Relaxed surfaces of Pt2Si (P-62m)

Miller indices refer to the conventional cell with roughly a = 6.5 Å, c = 3.6 Å. A slab's termination, or an adsorbate's site, needn't be the most stable one. Unless it was free, the lattice is the bulk crystal's, which may come from another functional.

A (11-21) slab (24 Pt and 12 Si atoms), relaxed in RPBE with the first 18 atoms held:
36
Lattice="7.5052 0 0 -1.081 7.4269 0 0 0 22.7612" pbc="T T F"
Si 5.534 0.613 9.55
Si -0.19 5.564 9.55
Pt 5.745 3.333 9.84
Pt 2.471 6.165 9.84
Pt 0.69 0.797 10.191
Pt 3.464 1.603 10.226
Pt 1.087 3.658 10.226
Pt 5.245 6.063 10.64
Si 3.562 4.118 10.771
Si 2.672 0.196 11.991
Si -0.19 2.672 11.991
Pt 5.333 0.797 12.28
Pt 0.021 5.392 12.28
Pt 2.471 2.856 12.632
Pt 5.245 3.662 12.666
Pt 2.869 5.718 12.666
Pt 0.602 0.695 13.08
Si 5.343 6.177 13.211
Si 5.709 3.681 7.392
Si 2.82 6.18 7.392
Pt 3.985 1.141 7.472
Pt 0.555 4.107 7.472
Pt 5.271 6.094 7.548
Pt 6.791 1.528 7.758
Pt 0.534 6.94 7.758
Si 1.738 2.009 8.109
Pt 3.414 3.947 8.13
Pt 3.154 0.313 14.531
Pt -0.145 3.166 14.531
Si 4.825 2.599 14.845
Si 1.877 5.149 14.845
Pt 6.019 0.549 15.126
Pt 4.397 5.084 15.1
Pt -0.324 6.035 15.126
Si 0.935 1.081 15.488
Pt 2.531 2.926 15.465

A (11-21) slab (24 Pt and 12 Si atoms), relaxed in RPBE with the first 18 atoms held:
36
Lattice="7.5052 0 0 -1.081 7.4269 0 0 0 22.7612" pbc="T T F"
Si 5.709 3.681 6.142
Si 2.82 6.18 6.142
Pt 3.985 1.141 6.222
Pt 0.555 4.107 6.222
Pt 5.271 6.094 6.298
Pt 6.791 1.528 6.508
Pt 0.534 6.94 6.508
Si 1.738 2.009 6.859
Pt 3.414 3.947 6.88
Si 5.534 0.613 8.3
Si -0.19 5.564 8.3
Pt 5.745 3.333 8.59
Pt 2.471 6.165 8.59
Pt 0.69 0.797 8.941
Pt 3.464 1.603 8.976
Pt 1.087 3.658 8.976
Pt 5.245 6.063 9.39
Si 3.562 4.118 9.521
Pt 5.59 0.972 10.82
Pt 0.157 5.672 10.82
Si 3.082 0.551 11.088
Si 0.101 3.129 11.088
Pt 2.602 3.009 11.383
Pt 5.351 3.758 11.484
Pt 2.948 5.836 11.484
Pt 0.787 0.91 11.761
Si 5.528 6.391 11.957
Pt 3.258 0.315 13.541
Pt -0.158 3.27 13.541
Si 4.879 2.697 13.646
Si 1.966 5.217 13.646
Pt 6.085 0.639 13.811
Pt 4.493 5.194 13.807
Pt -0.244 6.114 13.811
Si 0.997 1.152 14.235
Pt 2.6 3.005 14.236

A (11-21) slab (24 Pt and 12 Si atoms), relaxed in RPBE with the first 18 atoms held:
36
Lattice="7.5052 0 0 -1.081 7.4269 0 0 0 22.7612" pbc="T T F"
Si 0.935 1.081 6.023
Pt 2.531 2.926 6.046
Pt 6.019 0.549 6.385
Pt 4.397 5.084 6.412
Pt -0.324 6.035 6.385
Si 4.825 2.599 6.666
Si 1.877 5.149 6.666
Pt 3.154 0.313 6.98
Pt -0.145 3.166 6.98
Si 5.343 6.177 8.3
Pt 0.602 0.695 8.431
Pt 5.245 3.662 8.845
Pt 2.869 5.718 8.845
Pt 2.471 2.856 8.879
Pt 5.333 0.797 9.231
Pt 0.021 5.392 9.231
Si 2.672 0.196 9.521
Si -0.19 2.672 9.521
Si 3.531 4.082 10.723
Pt 5.219 6.034 10.937
Pt 3.4 1.577 11.291
Pt 1.071 3.592 11.291
Pt 0.657 0.76 11.358
Pt 5.698 3.208 11.603
Pt 2.354 6.1 11.603
Si 5.532 0.617 12.007
Si -0.187 5.563 12.007
Si 1.718 1.986 13.419
Pt 3.383 3.911 13.365
Pt 6.79 1.505 13.819
Pt 0.511 6.936 13.819
Pt 3.992 1.099 14.028
Pt 0.513 4.108 14.028
Pt 5.238 6.055 13.971
Si 5.679 3.644 14.066
Si 2.788 6.144 14.066

A (11-21) slab with CO added as an adsorbate (1 C, 1 O, 24 Pt and 12 Si atoms), relaxed in RPBE with the first 18 atoms held:
38
Lattice="7.5052 0 0 -1.081 7.4269 0 0 0 22.7612" pbc="T T F"
Si 5.709 3.681 6.142
Si 2.82 6.18 6.142
Pt 3.985 1.141 6.222
Pt 0.555 4.107 6.222
Pt 5.271 6.094 6.298
Pt 6.791 1.528 6.508
Pt 0.534 6.94 6.508
Si 1.738 2.009 6.859
Pt 3.414 3.947 6.88
Si 5.534 0.613 8.3
Si -0.19 5.564 8.3
Pt 5.745 3.333 8.59
Pt 2.471 6.165 8.59
Pt 0.69 0.797 8.941
Pt 3.464 1.603 8.976
Pt 1.087 3.658 8.976
Pt 5.245 6.063 9.39
Si 3.562 4.118 9.521
Pt 5.585 1.005 10.805
Pt 0.181 5.682 10.811
Si 2.928 0.372 10.926
Si -0.018 3.011 10.971
Pt 2.596 2.957 11.364
Pt 5.307 3.863 11.53
Pt 3.034 5.798 11.546
Pt 0.738 0.883 11.78
Si 5.497 6.38 11.966
Pt 3.142 0.311 13.405
Si 4.691 2.472 13.408
Pt -0.184 3.186 13.431
Si 1.767 5.057 13.471
Pt 6.009 0.55 13.803
Pt -0.347 6.051 13.813
Pt 4.388 5.114 14.036
Pt 2.511 2.936 14.244
Si 0.912 1.089 14.26
C 4.5 5.173 15.904
O 4.576 5.221 17.056

A (11-21) slab with CO added as an adsorbate (1 C, 1 O, 24 Pt and 12 Si atoms), relaxed in RPBE with the first 18 atoms held:
38
Lattice="7.5052 0 0 -1.081 7.4269 0 0 0 22.7612" pbc="T T F"
Si 5.709 3.681 6.142
Si 2.82 6.18 6.142
Pt 3.985 1.141 6.222
Pt 0.555 4.107 6.222
Pt 5.271 6.094 6.298
Pt 6.791 1.528 6.508
Pt 0.534 6.94 6.508
Si 1.738 2.009 6.859
Pt 3.414 3.947 6.88
Si 5.534 0.613 8.3
Si -0.19 5.564 8.3
Pt 5.745 3.333 8.59
Pt 2.471 6.165 8.59
Pt 0.69 0.797 8.941
Pt 3.464 1.603 8.976
Pt 1.087 3.658 8.976
Pt 5.245 6.063 9.39
Si 3.562 4.118 9.521
Pt 5.648 0.999 10.837
Pt 0.162 5.589 10.821
Si -0.103 2.905 10.891
Si 3.191 0.737 11.207
Pt 2.454 3.134 11.405
Pt 3 5.927 11.438
Pt 5.269 3.78 11.587
Pt 0.829 0.833 11.748
Si 5.551 6.35 11.927
Pt -0.075 3.165 13.412
Si 1.862 5.051 13.402
Pt 3.232 0.265 13.574
Pt -0.249 6.075 13.77
Si 4.99 2.802 13.851
Pt 4.485 5.265 13.93
Pt 6.068 0.631 14.085
Si 1.042 1.123 14.235
Pt 2.668 2.984 14.258
C 4.472 6.532 15.494
O 4.334 6.613 16.659

A (11-21) slab (24 Pt and 12 Si atoms), relaxed in RPBE with the first 18 atoms held:
36
Lattice="7.5052 0 0 -1.081 7.4269 0 0 0 22.7612" pbc="T T F"
Si 5.709 3.681 6.142
Si 2.82 6.18 6.142
Pt 3.985 1.141 6.222
Pt 0.555 4.107 6.222
Pt 5.271 6.094 6.298
Pt 6.791 1.528 6.508
Pt 0.534 6.94 6.508
Si 1.738 2.009 6.859
Pt 3.414 3.947 6.88
Si 5.534 0.613 8.3
Si -0.19 5.564 8.3
Pt 5.745 3.333 8.59
Pt 2.471 6.165 8.59
Pt 0.69 0.797 8.941
Pt 3.464 1.603 8.976
Pt 1.087 3.658 8.976
Pt 5.245 6.063 9.39
Si 3.562 4.118 9.521
Pt 0.15 5.767 10.822
Si 2.848 0.354 10.884
Pt 5.472 0.926 10.854
Si 0.27 3.34 11.27
Pt 2.703 2.919 11.391
Pt 5.413 3.749 11.413
Pt 2.95 5.802 11.528
Pt 0.671 1.011 11.75
Si 5.49 6.413 11.967
Pt 3.188 0.481 13.377
Si 4.725 2.6 13.481
Pt -0.326 3.329 13.65
Pt 6.066 0.615 13.82
Pt 4.566 5.139 13.803
Si 2.069 5.416 13.779
Pt -0.211 6.152 13.823
Si 0.924 1.236 14.223
Pt 2.492 3.124 14.224
